Relaxed point defects in Gd2ZrO5 (Cmcm)

Each is one defect in a periodic cell, named by the atoms that it adds and removes. Nearby atoms may have rearranged, and its site needn't be the most stable one. Unless it was free, the lattice is the bulk crystal's, which may come from another functional.

One interstitial Cu atom (CuGd12O30Zr6, net moment 1 μB), relaxed in r2SCAN with the lattice free:
49
Lattice="6.1936 -5.7379 0.024 12.3873 0 0 12.3873 -11.5222 10.9935" pbc="T T T"
Gd 6.161 -4.123 0.733
Gd 14.488 -4.123 0.733
Gd 10.324 -4.146 0.753
O 4.131 -3.211 0.868
O 8.242 -3.322 0.976
O 12.407 -3.322 0.976
O 10.324 -6.287 1.339
O 14.694 -6.324 1.371
O 18.342 -6.324 1.371
Cu 16.518 -5.754 2.157
O 12.375 -8.417 2.746
O 20.661 -8.417 2.746
O 16.518 -8.475 2.806
Zr 10.324 -7.756 2.762
Zr 14.422 -7.836 2.811
Zr 18.615 -7.836 2.811
O 14.277 -6.403 4.218
O 18.759 -6.403 4.218
O 10.324 -6.331 4.19
O 14.425 -9.131 4.522
O 18.611 -9.131 4.522
O 10.324 -8.99 4.602
Gd 12.332 -9.966 4.722
Gd 20.704 -9.966 4.722
Gd 16.518 -9.934 4.775
Gd 10.324 -7.392 6.247
Gd 14.432 -7.406 6.252
Gd 18.604 -7.406 6.252
O 12.385 -8.24 6.487
O 16.518 -8.223 6.453
O 20.651 -8.24 6.487
O 12.328 -10.974 6.797
O 16.518 -10.958 6.82
O 20.708 -10.974 6.797
Zr 12.384 -9.539 8.231
Zr 16.518 -9.523 8.237
Zr 20.653 -9.539 8.231
O 14.456 -8.862 8.245
O 18.58 -8.862 8.245
O 10.324 -8.878 8.253
O 12.426 -10.983 9.683
O 20.61 -10.983 9.683
O 16.518 -10.944 9.683
O 18.59 -13.955 10.02
O 22.712 -13.957 10.035
O 26.834 -13.955 10.02
Gd 16.518 -13.11 10.226
Gd 20.657 -13.141 10.256
Gd 24.766 -13.141 10.256

One interstitial Na atom (Gd20NaO50Zr10), relaxed in r2SCAN with the lattice free:
81
Lattice="0 0 10.9658 0 -11.4191 0 10.364 17.1286 0" pbc="T T T"
Gd 2.039 -4.104 0.724
Gd 6.253 7.315 0.724
Gd 10.354 7.298 0.737
Gd 8.302 13.008 0.737
Gd 4.146 1.583 0.756
O 4.146 -3.373 1.024
O 2.065 2.415 0.983
O 6.227 2.415 0.983
O 8.303 8.142 0.968
O 10.353 13.851 0.968
O 2.268 -6.263 1.349
O 4.146 -0.588 1.3
O 6.024 5.156 1.349
O 8.303 10.86 1.306
O 10.353 16.57 1.306
Zr 2.021 -7.769 2.747
O 2.064 -2.642 2.747
Zr 0.015 -1.98 2.747
Zr 4.146 -2 2.747
O 4.146 3.058 2.747
O 8.3 3.061 2.747
Zr 6.272 3.65 2.747
Na 4.146 5.713 2.747
O 6.228 8.777 2.747
O 10.356 8.77 2.747
Zr 8.277 9.439 2.747
O 2.268 -6.263 4.145
O 6.024 5.156 4.145
O 4.146 -0.588 4.195
O 8.303 10.86 4.189
O 10.353 16.57 4.189
O 4.146 -3.373 4.471
O 2.065 2.415 4.512
O 6.227 2.415 4.512
O 8.303 8.142 4.527
O 10.353 13.851 4.527
Gd 4.146 1.583 4.739
Gd 2.039 -4.104 4.771
Gd 6.253 7.315 4.771
Gd 10.354 7.298 4.758
Gd 8.302 13.008 4.758
Gd 2.093 -7.306 6.228
Gd 4.146 -1.606 6.241
Gd 6.199 4.113 6.228
Gd 8.301 9.83 6.243
Gd 10.355 15.54 6.243
O 4.146 3.262 6.448
O 0.014 -8.118 6.456
O 2.073 -2.425 6.458
O 8.278 3.301 6.456
O 6.22 8.994 6.458
O 0.002 -10.853 6.799
O 2.018 -5.157 6.793
O 4.146 0.542 6.793
O 6.275 6.262 6.793
O 8.29 11.985 6.799
Zr 0.012 -9.415 8.23
Zr 2.059 -3.725 8.23
O 4.146 -3.091 8.23
Zr 4.146 1.975 8.23
O 2.085 2.658 8.23
O 6.207 2.658 8.23
Zr 6.233 7.694 8.23
O 8.3 8.373 8.23
Zr 8.28 13.423 8.23
O 10.357 14.083 8.23
O 0.002 -10.853 9.661
O 2.018 -5.157 9.668
O 4.146 0.542 9.668
O 6.275 6.262 9.668
O 8.29 11.985 9.661
O 0.014 -8.118 10.005
O 2.073 -2.425 10.003
O 4.146 3.262 10.013
O 8.278 3.301 10.005
O 6.22 8.994 10.003
Gd 2.093 -7.306 10.233
Gd 4.146 -1.606 10.22
Gd 6.199 4.113 10.233
Gd 8.301 9.83 10.218
Gd 10.355 15.54 10.218

One interstitial N atom (Gd20NO50Zr10, net moment 1 μB), relaxed in r2SCAN with the lattice free:
81
Lattice="-0.0014 0.0187 10.987 0.006 -11.4211 -0.0194 10.3215 17.1263 0.0278" pbc="T T T"
Gd 2.082 -4.123 0.739
Gd 4.172 1.581 0.721
Gd 6.194 7.293 0.739
Gd 10.319 7.291 0.733
Gd 8.286 13.003 0.747
O 6.236 2.409 0.939
O 0.025 -3.289 0.965
O 4.141 -3.293 0.964
O 2.084 2.4 0.957
O 8.255 8.117 0.955
O 2.056 -6.291 1.275
O 4.167 -0.566 1.285
O 6.187 5.136 1.298
O 8.284 10.846 1.309
O 10.317 16.565 1.317
Zr 2.085 -7.765 2.661
O 2.083 -2.643 2.745
Zr 0.011 -1.981 2.739
Zr 4.153 -1.979 2.739
O 4.18 2.947 2.7
O 8.276 3.042 2.735
Zr 6.21 3.701 2.734
O 10.308 8.679 2.72
O 6.207 8.755 2.746
Zr 8.272 9.413 2.745
N 2.795 -6.18 4.02
O 1.405 -6.197 4.068
O 0.029 -0.527 4.163
O 4.139 -0.522 4.159
O 6.244 5.15 4.164
O 8.259 10.861 4.176
O 0.001 -3.238 4.524
O 4.163 -3.22 4.531
O 6.216 2.426 4.528
O 2.075 2.508 4.531
O 8.264 8.132 4.538
Gd 0.015 -9.797 4.721
Gd 4.143 1.626 4.736
Gd 2.089 -4.02 4.793
Gd 6.194 7.306 4.752
Gd 8.278 13.018 4.763
Gd 0.005 -1.563 6.222
Gd 4.163 -1.559 6.223
Gd 6.215 4.128 6.216
Gd 8.271 9.836 6.228
Gd 2.087 -7.302 6.272
O 0.016 -8.109 6.446
O 2.085 -2.382 6.461
O 4.148 3.313 6.468
O 8.277 3.305 6.463
O 6.21 9.018 6.475
O 0.013 -10.836 6.77
O 2.062 -5.137 6.79
O 4.146 0.588 6.786
O 6.198 6.28 6.8
O 8.275 11.988 6.81
Zr 2.081 -3.7 8.238
O 0.021 -3.036 8.224
O 4.143 -3.04 8.223
Zr 4.162 2.01 8.23
O 2.078 2.707 8.215
O 6.215 2.662 8.233
Zr 6.202 7.714 8.239
Zr 10.323 7.716 8.239
O 8.272 8.372 8.243
Zr 8.277 13.424 8.248
O 0.022 -10.852 9.635
O 4.145 0.563 9.648
O 2.092 -5.137 9.665
O 6.206 6.28 9.675
O 8.28 11.989 9.684
O 0.017 -8.117 9.987
O 2.081 -2.413 10.008
O 4.146 3.303 10.004
O 8.285 3.301 10.002
O 6.201 9.012 10.013
Gd 2.084 -7.293 10.215
Gd 0.017 -1.582 10.235
Gd 4.147 -1.586 10.233
Gd 6.217 4.124 10.237
Gd 8.268 9.833 10.249

One interstitial Ni atom (Gd20NiO50Zr10), relaxed in r2SCAN with the lattice free:
81
Lattice="0 -0.0223 10.9964 0 -11.4465 0.0233 10.2983 17.1698 -0.035" pbc="T T T"
Gd 2.111 -4.085 0.734
Gd 4.121 1.615 0.737
Gd 10.296 7.326 0.73
Gd 6.131 7.361 0.711
Gd 8.245 13.049 0.718
O 4.121 -3.161 0.934
O 0.012 -3.3 0.983
O 2.058 2.453 0.978
O 6.184 2.453 0.978
O 8.23 8.146 0.96
O 4.121 -0.511 1.34
O 8.263 10.887 1.303
O 10.277 16.61 1.291
O 2.255 -6.255 1.384
Ni 4.121 5.16 1.417
O 5.987 5.192 1.36
O 6.174 8.785 2.733
Zr 8.237 9.44 2.735
O 0.006 -8.402 2.777
Zr 2.085 -7.791 2.831
O 2.068 -2.661 2.756
Zr 0.005 -2.007 2.758
Zr 4.121 -1.975 2.755
O 4.121 2.909 2.827
O 8.236 3.044 2.754
Zr 6.157 3.655 2.808
O 2.008 -6.332 4.229
O 0.006 -0.579 4.202
O 4.121 -0.586 4.221
O 6.234 5.115 4.205
O 8.236 10.867 4.179
O 0.013 -3.315 4.53
O 4.121 -3.312 4.532
O 8.229 8.132 4.507
O 2.052 2.39 4.552
O 6.19 2.39 4.552
Gd 6.171 7.287 4.734
Gd 2.071 -4.159 4.757
Gd 4.121 1.547 4.797
Gd 10.281 7.296 4.762
Gd 8.259 13.019 4.75
Gd 0.006 -1.617 6.247
Gd 8.236 9.829 6.224
Gd 2.053 -7.343 6.282
Gd 4.121 -1.645 6.253
Gd 6.189 4.104 6.259
O 2.056 -2.463 6.478
O 4.121 3.265 6.472
O 8.248 3.271 6.474
O 6.186 8.983 6.455
O 10.293 8.995 6.462
O 2.083 -5.184 6.82
O 4.121 0.505 6.835
O 6.159 6.262 6.796
O 10.289 6.263 6.809
O 8.252 11.986 6.797
Zr 4.121 1.969 8.241
O 2.054 2.647 8.247
O 6.188 2.647 8.247
Zr 6.19 7.696 8.235
O 8.246 8.376 8.24
Zr 8.24 13.424 8.235
O 10.294 14.1 8.228
Zr 0.002 -9.469 8.282
Zr 2.052 -3.75 8.258
O 4.121 -3.093 8.264
O 0.011 -10.906 9.718
O 1.985 -5.181 9.7
O 4.121 0.555 9.695
O 6.258 6.265 9.677
O 8.231 11.987 9.671
O 2.062 -2.433 10.021
O 4.121 3.249 9.963
O 8.228 3.281 10.039
O 6.18 9.014 9.997
O 0.014 -8.165 10.063
Gd 4.121 -1.584 10.248
Gd 8.247 9.831 10.246
Gd 10.294 15.554 10.235
Gd 2.095 -7.334 10.278
Gd 6.147 4.113 10.255

One interstitial H atom (Gd20HO50Zr10, net moment 1 μB), relaxed in r2SCAN with the lattice free:
81
Lattice="-0.0036 0.015 10.9638 -0.0186 -11.405 -0.0156 10.306 -17.0907 -0.0268" pbc="T T T"
Gd 8.262 -21.208 0.693
Gd 6.199 -15.512 0.694
Gd 0.011 -9.809 0.722
Gd 4.144 -9.805 0.742
Gd 2.092 -4.119 0.715
O 4.131 -14.669 0.904
O 8.265 -14.688 0.932
O 6.201 -20.379 0.95
O 2.071 -8.989 0.962
O 0.027 -3.292 0.954
O 4.206 -11.958 1.242
O 8.241 -23.36 1.256
O 6.16 -17.66 1.271
O 10.285 -17.65 1.255
O 2.088 -6.269 1.285
Zr 8.242 -24.792 2.688
O 8.263 -19.742 2.705
Zr 6.197 -19.094 2.703
O 6.198 -14.056 2.7
O 2.078 -14.046 2.695
Zr 4.143 -13.387 2.697
O 0.01 -8.359 2.721
O 4.142 -8.388 2.716
Zr 2.077 -7.697 2.723
Zr 0.021 -1.991 2.722
O 8.244 -23.354 4.122
O 6.195 -17.659 4.138
O 4.129 -11.951 4.134
O 2.093 -6.257 4.151
O 0.045 -0.55 4.153
O 6.189 -20.39 4.481
O 4.138 -14.687 4.464
O 8.265 -14.681 4.475
O 2.083 -8.989 4.505
O 0.027 -3.287 4.488
Gd 8.264 -21.199 4.697
Gd 6.204 -15.513 4.704
Gd 0.008 -9.806 4.718
Gd 4.149 -9.811 4.736
Gd 2.091 -4.106 4.717
Gd 8.237 -24.381 6.167
Gd 6.2 -18.695 6.193
Gd 4.137 -13.01 6.183
Gd 2.08 -7.293 6.208
Gd 0.027 -1.586 6.201
O 8.274 -19.502 6.39
O 2.072 -13.82 6.41
O 6.201 -13.821 6.409
O 0.003 -8.103 6.416
O 4.15 -8.145 6.467
O 10.283 -27.927 6.742
O 8.245 -22.232 6.742
O 6.186 -16.543 6.752
O 4.157 -10.874 6.805
O 2.082 -5.14 6.763
Zr 8.26 -20.795 8.179
O 6.221 -20.089 8.17
Zr 6.199 -15.108 8.188
O 4.129 -14.446 8.187
O 8.265 -14.438 8.189
Zr 0.009 -9.38 8.185
Zr 4.147 -9.423 8.201
O 2.043 -8.687 8.185
Zr 2.083 -3.71 8.202
O 0.024 -3.026 8.201
O 8.382 -22.216 9.613
O 6.219 -16.549 9.616
O 3.18 -10.862 9.641
O 0.228 -10.833 9.622
H 2.204 -10.822 9.582
O 2.103 -5.151 9.631
O 8.26 -19.489 9.959
O 2.066 -13.832 9.967
O 6.19 -13.822 9.955
O 4.141 -8.175 9.98
O -0.013 -8.112 9.982
Gd 8.225 -24.364 10.17
Gd 6.184 -18.704 10.185
Gd 4.122 -12.977 10.179
Gd 2.067 -7.303 10.199
Gd 0.026 -1.592 10.209

One interstitial Mg atom (Gd20MgO50Zr10), relaxed in r2SCAN with the lattice free:
81
Lattice="0 0 10.9291 0 -11.4613 0 10.3465 17.1919 0" pbc="T T T"
Gd 4.139 1.605 0.745
Gd 10.281 7.295 0.721
Gd 8.343 13.025 0.721
Gd 2.181 -4.118 0.794
O 4.139 -3.093 0.788
Gd 6.098 7.344 0.794
O 0.062 -3.336 0.98
O 2.03 2.374 0.997
O 6.249 2.374 0.997
O 8.216 8.125 0.98
O 4.139 -0.506 1.307
O 8.336 10.88 1.298
O 10.288 16.611 1.298
O 2.349 -6.353 1.377
O 5.929 5.109 1.377
Zr 1.954 -7.877 2.738
O 2.081 -2.554 2.738
Zr 0.052 -2.007 2.738
Zr 4.139 -1.976 2.738
O 8.332 3.027 2.738
O 4.139 3.172 2.738
Zr 6.324 3.584 2.738
Mg 4.139 5.458 2.738
O 10.293 8.758 2.738
O 6.197 8.907 2.738
Zr 8.226 9.454 2.738
O 2.349 -6.353 4.099
O 5.929 5.109 4.099
O 4.139 -0.506 4.169
O 8.336 10.88 4.178
O 10.288 16.611 4.178
O 0.062 -3.336 4.496
O 2.03 2.374 4.479
O 6.249 2.374 4.479
O 8.216 8.125 4.496
Gd 2.181 -4.118 4.682
O 4.139 -3.093 4.689
Gd 4.139 1.605 4.731
Gd 6.098 7.344 4.682
Gd 10.281 7.295 4.755
Gd 8.343 13.025 4.755
Gd 2.071 -7.323 6.194
Gd 0.016 -1.627 6.215
Gd 6.207 4.139 6.194
Gd 8.262 9.835 6.215
Gd 4.139 -1.55 6.278
O 0 -8.177 6.415
O 4.139 3.344 6.416
O 8.279 3.285 6.415
O 2.069 -2.409 6.489
O 6.209 9.053 6.489
O 2.059 -5.175 6.735
O 6.219 6.286 6.735
O 0.01 -10.918 6.783
O 4.139 0.638 6.775
O 8.268 12.004 6.783
Zr 0.006 -9.464 8.203
Zr 2.073 -3.745 8.203
O 4.139 -3.119 8.203
Zr 4.139 2.061 8.203
O 2.072 2.718 8.203
O 6.206 2.718 8.203
Zr 6.205 7.716 8.203
O 8.302 8.364 8.203
Zr 8.272 13.459 8.203
O 10.323 14.095 8.203
O 0.01 -10.918 9.622
O 4.139 0.638 9.631
O 8.268 12.004 9.622
O 2.059 -5.175 9.67
O 6.219 6.286 9.67
O 2.069 -2.409 9.917
O 6.209 9.053 9.917
O 0 -8.177 9.99
O 4.139 3.344 9.989
O 8.279 3.285 9.99
Gd 4.139 -1.55 10.128
Gd 2.071 -7.323 10.212
Gd 0.016 -1.627 10.19
Gd 6.207 4.139 10.212
Gd 8.262 9.835 10.19

One interstitial Co atom (CoGd20O50Zr10, net moment 1 μB), relaxed in r2SCAN with the lattice free:
81
Lattice="-0.0009 -0.0319 11.0019 -0.0124 -11.4539 0.0331 10.3115 17.192 -0.0505" pbc="T T T"
Gd 0.049 -9.786 0.733
Gd 2.055 -4.093 0.742
Gd 4.072 1.677 0.693
Gd 6.191 7.361 0.714
Gd 8.247 13.085 0.694
O 6.172 2.456 0.949
O 2.064 2.605 0.893
O 8.259 8.179 0.933
O 10.304 13.954 0.92
O 4.116 -3.238 0.972
O 2.047 -6.215 1.347
O 6.207 5.196 1.298
O 8.224 10.921 1.281
O 0.261 -0.51 1.371
O 3.94 -0.494 1.372
Co 2.1 -0.494 1.517
O 4.116 3.085 2.725
O 8.246 3.063 2.739
Zr 6.181 3.743 2.729
O 6.185 8.787 2.721
Zr 8.239 9.468 2.712
O 0 -8.379 2.759
Zr 2.049 -7.684 2.758
O 2.049 -2.877 2.839
Zr 0.043 -2.074 2.821
Zr 4.056 -2.062 2.817
O 2.046 -6.306 4.234
O 4.157 -0.599 4.214
O 6.177 5.168 4.174
O 8.242 10.895 4.158
O 10.249 16.589 4.155
O 2.064 2.426 4.505
O 6.168 2.432 4.501
O 8.259 8.16 4.487
O 10.301 13.866 4.516
O 4.121 -3.322 4.566
Gd 4.112 1.578 4.725
Gd 6.206 7.322 4.74
Gd 8.229 13.047 4.726
Gd 0.003 -9.881 4.76
Gd 2.058 -4.177 4.816
Gd 6.172 4.128 6.218
Gd 8.248 9.855 6.202
Gd 10.298 15.582 6.212
Gd 2.048 -7.365 6.262
Gd 4.121 -1.604 6.263
O 6.193 9.018 6.446
O 10.296 9.006 6.437
O 2.053 -2.448 6.484
O 4.125 3.276 6.451
O 8.227 3.292 6.462
O 0.017 -10.905 6.827
O 4.102 0.557 6.793
O 6.196 6.286 6.792
O 8.243 12.014 6.775
O 2.058 -5.214 6.857
Zr 4.13 1.989 8.229
O 2.061 2.641 8.24
O 6.185 2.672 8.238
Zr 6.187 7.721 8.229
Zr 10.293 7.719 8.215
O 8.238 8.399 8.222
Zr 8.245 13.45 8.212
O 10.3 14.132 8.209
Zr 2.056 -3.739 8.253
O 4.121 -3.057 8.26
O 2.052 -5.152 9.706
O 4.199 0.556 9.674
O 6.174 6.288 9.669
O 10.217 6.287 9.662
O 8.262 12.015 9.651
O -0.008 -8.152 10.026
O 2.054 -2.45 9.975
O 4.119 3.313 9.99
O 8.247 3.303 10.026
O 6.175 9.029 10.011
Gd 6.184 4.133 10.245
Gd 8.239 9.857 10.229
Gd 2.047 -7.293 10.251
Gd 0.021 -1.605 10.25
Gd 4.089 -1.598 10.253

One interstitial F atom (FGd20O50Zr10, net moment 1 μB), relaxed in r2SCAN with the lattice free:
81
Lattice="0 0.0272 10.9546 0.1466 -11.3864 -0.0282 10.1035 16.9458 0.042" pbc="T T T"
Gd 2.127 -4.091 0.749
Gd 6.062 7.223 0.778
Gd 10.196 7.176 0.797
Gd 8.088 12.892 0.821
Gd 4.056 1.595 0.926
O 0.057 -3.255 1.002
O 4.176 -3.273 0.964
O 6.159 2.332 1.034
O 8.139 8.014 1.03
O 2.005 2.434 1.063
O 2.228 -6.237 1.326
O 4.307 -0.57 1.26
O 0.076 -0.529 1.337
O 6.141 5.06 1.353
O 8.168 10.746 1.367
Zr 4.218 -1.989 2.748
Zr 2.145 -7.643 2.772
O 2.138 -2.611 2.759
Zr 0.083 -1.954 2.773
O 4.091 2.994 2.805
O 8.238 2.978 2.792
Zr 6.198 3.652 2.8
O 6.089 8.672 2.789
O 10.204 8.664 2.81
Zr 8.147 9.321 2.802
O 2.207 -6.228 4.211
O 0.077 -0.516 4.207
O 4.262 -0.548 4.2
O 6.162 5.073 4.232
O 8.134 10.76 4.234
O 4.181 -3.27 4.532
O 0.06 -3.246 4.54
O 6.153 2.343 4.576
O 2.015 2.438 4.554
O 8.143 8.024 4.569
Gd 2.128 -4.078 4.776
Gd 4.052 1.58 4.751
Gd 6.068 7.235 4.804
Gd 10.198 7.186 4.809
Gd 8.089 12.905 4.813
Gd 2.197 -7.294 6.261
Gd 4.205 -1.565 6.32
Gd 0.084 -1.547 6.258
Gd 6.19 4.034 6.28
Gd 8.157 9.723 6.283
O 0.121 -8.057 6.452
O 2.139 -2.419 6.482
O 8.25 3.219 6.489
O 6.103 8.889 6.491
O 4.126 3.156 6.553
O 2.112 -5.15 6.81
O 3.432 0.555 6.761
O 6.081 6.173 6.844
O 10.169 6.157 6.848
O 8.126 11.874 6.853
Zr 2.11 -3.718 8.242
O 4.177 -3.128 8.243
O 4.943 -0.107 8.214
Zr 4.091 1.875 8.229
O 0.05 -3.006 8.252
O 6.167 2.591 8.264
O 2.015 2.712 8.271
Zr 6.087 7.62 8.27
Zr 10.214 7.594 8.278
O 8.161 8.286 8.281
Zr 8.086 13.298 8.29
O 2.12 -5.146 9.679
O 6.069 6.178 9.702
O 10.156 6.171 9.713
O 8.08 11.884 9.733
F 3.191 0.616 9.929
O 0.13 -8.046 10.023
O 2.14 -2.388 9.99
O 4.125 3.085 10.037
O 8.239 3.226 10.04
O 6.09 8.922 10.038
Gd 4.195 -1.533 10.116
Gd 2.214 -7.3 10.233
Gd 0.071 -1.535 10.242
Gd 6.17 4.028 10.263
Gd 8.16 9.732 10.274
